Relaxed surfaces of MoNb5Na6OF35 (P1)

Miller indices refer to the conventional cell with roughly a = 9.2 Å, b = 9.2 Å, c = 9.9 Å, alpha = 99.0°, beta = 71.7°, gamma = 120.0°. A slab's termination, or an adsorbate's site, needn't be the most stable one. Unless it was free, the lattice is the bulk crystal's, which may come from another functional.

A (001) slab (70 F, 2 Mo, 12 Na, 10 Nb and 2 O atoms), relaxed in r2SCAN+rVV10 with the first 42 atoms held:
96
Lattice="9.234 0 0 -4.6139 8.0051 0 0 0 31.1482" pbc="T T F"
F 4.448 4.558 12.148
F -0.204 7.251 12.121
F 3.09 1.519 12.154
F -0.169 1.893 12.158
F 6.392 1.9 12.159
F -1.517 4.203 12.158
F 1.781 4.556 12.153
F 3.115 6.87 12.156
F -2.833 7.247 12.157
Mo 3.03 0.039 13.444
Nb -1.507 2.665 13.419
Nb 3.112 5.329 13.414
O 1.805 0.747 14.339
F 4.49 0.777 14.282
F 7.729 1.054 14.343
F -0.11 3.47 14.342
F 3.12 3.715 14.336
F 4.515 6.126 14.337
F -1.486 6.414 14.285
F 6.34 3.467 14.359
F 1.728 6.127 14.354
F 6.183 1.608 16.795
F 0.192 1.868 16.805
F 2.975 1.868 16.823
F 1.579 4.275 16.805
F -1.643 4.538 16.801
F 4.807 4.532 16.815
F -3.031 6.94 16.803
F 0.183 7.22 16.79
F 2.972 7.203 16.792
Nb 6.197 0 17.726
Nb 1.577 2.674 17.743
Nb -3.033 5.337 17.74
F 4.866 0.768 19.001
F 7.533 0.779 18.976
F 1.568 1.134 19.008
F 0.237 3.444 18.998
F 2.902 3.455 19.009
F 6.211 3.791 18.998
F -1.693 6.108 18.997
F 4.874 6.106 19.005
F 1.576 6.458 18.974
F 3.08 1.603 7.523
F 6.336 1.873 7.525
F -1.521 4.262 7.523
F 1.717 4.54 7.535
F 4.482 4.542 7.527
F 3.099 6.936 7.535
F -2.912 7.222 7.521
F -0.144 7.215 7.505
F -0.131 1.87 7.556
Nb 3.094 0.003 8.446
Nb -1.525 2.673 8.463
Nb 3.101 5.338 8.46
F 1.767 0.769 9.712
F 4.431 0.779 9.684
F 7.697 1.138 9.719
F 6.372 3.445 9.705
F -0.202 3.456 9.718
F 3.108 3.795 9.708
F 1.775 6.104 9.716
F 4.439 6.106 9.708
F -1.523 6.463 9.683
Na 0.011 0.003 10.912
Na 1.553 2.678 10.905
Na 4.643 2.656 10.925
Na -3.043 5.339 10.921
Na 0.017 5.368 10.957
Na 1.536 7.997 10.954
Na 3.111 0.002 20.201
Na -1.489 2.654 20.217
Na 4.655 2.676 20.195
Na 0.058 5.338 20.213
Na 3.119 5.367 20.248
Na -4.597 7.996 20.246
F 6.188 1.514 21.445
F 2.934 1.89 21.448
F -1.682 4.556 21.437
F 4.884 4.557 21.445
F -3.017 6.868 21.447
F 2.895 7.249 21.405
F 0.269 7.255 21.445
F 0.26 1.901 21.451
F 1.584 4.2 21.45
Mo 6.132 0.038 22.718
Nb 1.596 2.662 22.694
Nb -3.016 5.326 22.688
F 7.595 0.761 23.54
F 1.625 6.415 23.54
O 4.93 0.731 23.631
F 1.603 1.063 23.62
F 0.225 3.453 23.647
F 2.984 3.458 23.619
F 6.229 3.723 23.609
F -1.622 6.117 23.61
F 4.85 6.115 23.644

A (001) slab (105 F, 3 Mo, 18 Na, 15 Nb and 3 O atoms), relaxed in r2SCAN+rVV10 with the first 48 atoms held:
144
Lattice="9.234 0 0 -4.6139 8.0051 0 0 0 40.5278" pbc="T T F"
F 6.183 1.608 16.795
F 0.192 1.868 16.805
F 2.975 1.868 16.823
F 1.579 4.275 16.805
F -1.643 4.538 16.801
F 4.807 4.532 16.815
F -3.031 6.94 16.803
F 0.183 7.22 16.79
F 2.972 7.203 16.792
Nb 6.197 0 17.726
Nb 1.577 2.674 17.743
Nb -3.033 5.337 17.74
F 4.866 0.768 19.001
F 7.533 0.779 18.976
F 1.568 1.134 19.008
F 0.237 3.444 18.998
F 2.902 3.455 19.009
F 6.211 3.791 18.998
F -1.693 6.108 18.997
F 4.874 6.106 19.005
F 1.576 6.458 18.974
Na 4.655 2.676 20.246
Na 3.112 0.002 20.254
Na -1.489 2.654 20.269
Na 0.057 5.337 20.263
Na 3.119 5.367 20.301
Na -4.596 7.996 20.297
F 6.192 1.517 21.534
F 0.26 1.899 21.539
F 2.933 1.892 21.537
F 1.585 4.202 21.537
F -1.684 4.557 21.527
F 4.883 4.555 21.532
F -3.017 6.869 21.535
F 0.269 7.246 21.537
F 2.898 7.25 21.5
Mo 6.133 0.038 22.824
Nb 1.595 2.664 22.799
Nb -3.019 5.327 22.794
O 4.907 0.746 23.719
F 7.592 0.775 23.662
F 1.597 1.053 23.723
F 0.208 3.465 23.738
F 2.992 3.468 23.721
F 6.223 3.714 23.715
F -1.617 6.124 23.716
F 4.83 6.126 23.734
F 1.617 6.412 23.665
F -0.141 7.212 7.649
F 3.084 1.6 7.67
F -0.124 1.866 7.708
F 6.342 1.87 7.67
F -1.514 4.258 7.669
F 1.719 4.539 7.683
F 4.483 4.542 7.673
F 3.101 6.935 7.683
F -2.908 7.219 7.669
Nb 3.1 0 8.593
Nb -1.52 2.671 8.61
Nb 3.103 5.337 8.607
F 4.438 0.774 9.83
F -1.516 6.459 9.83
F 1.773 0.766 9.859
F 7.698 1.136 9.868
F 6.375 3.444 9.85
F -0.2 3.455 9.868
F 3.111 3.793 9.854
F 1.778 6.102 9.865
F 4.443 6.103 9.855
Na 0.014 0.001 11.056
Na 1.557 2.675 11.052
Na 4.647 2.653 11.07
Na -3.038 5.337 11.068
Na 0.021 5.367 11.11
Na 1.538 7.993 11.109
F 3.095 1.509 12.296
F -0.168 1.891 12.304
F 6.396 1.902 12.306
F -1.514 4.198 12.305
F 1.79 4.554 12.301
F 4.453 4.555 12.294
F 3.121 6.864 12.302
F -2.823 7.249 12.299
F -0.201 7.248 12.276
Nb 3.12 5.324 13.547
Mo 3.029 0.041 13.579
Nb -1.504 2.663 13.551
F 4.484 0.775 14.407
F -1.489 6.421 14.41
O 1.811 0.746 14.463
F 7.731 1.056 14.465
F -0.109 3.464 14.463
F 6.349 3.463 14.484
F 3.126 3.715 14.46
F 1.742 6.122 14.48
F 4.521 6.119 14.458
F 0.036 1.609 26.028
F 3.28 1.872 26.044
F 4.669 4.278 26.04
F 1.452 4.537 26.04
F 0.065 6.938 26.037
F -3.17 7.207 26.031
F 3.274 7.222 26.023
F 6.066 1.87 26.066
F -1.335 4.531 26.054
Nb 0.052 0.003 26.942
Nb 4.665 2.678 26.962
Nb 0.06 5.336 26.957
F 1.382 0.784 28.183
F 7.959 0.768 28.208
F 4.654 1.143 28.219
F 3.331 3.447 28.209
F 5.986 3.457 28.22
F 0.069 3.797 28.208
F -1.262 6.106 28.213
F 1.395 6.105 28.207
F 4.663 6.465 28.182
Na 6.2 0.005 29.404
Na -1.49 2.679 29.4
Na 1.601 2.656 29.426
Na 3.148 5.342 29.424
Na -3.026 5.371 29.453
Na -1.508 7.999 29.452
F 1.407 4.559 30.644
F -3.25 7.253 30.61
F 0.042 1.518 30.651
F 3.351 1.903 30.657
F 6.025 1.891 30.655
F 4.677 4.202 30.657
F -1.262 4.561 30.651
F 0.071 6.871 30.653
F 3.358 7.258 30.652
Mo -0.013 0.042 31.924
Nb 4.687 2.664 31.9
Nb 0.072 5.33 31.895
F 1.45 0.765 32.744
F 4.715 6.418 32.745
O 8.02 0.734 32.839
F 4.691 1.065 32.826
F 6.075 3.46 32.826
F 0.083 3.725 32.814
F 1.466 6.12 32.816
F 3.316 3.456 32.852
F -1.295 6.118 32.851
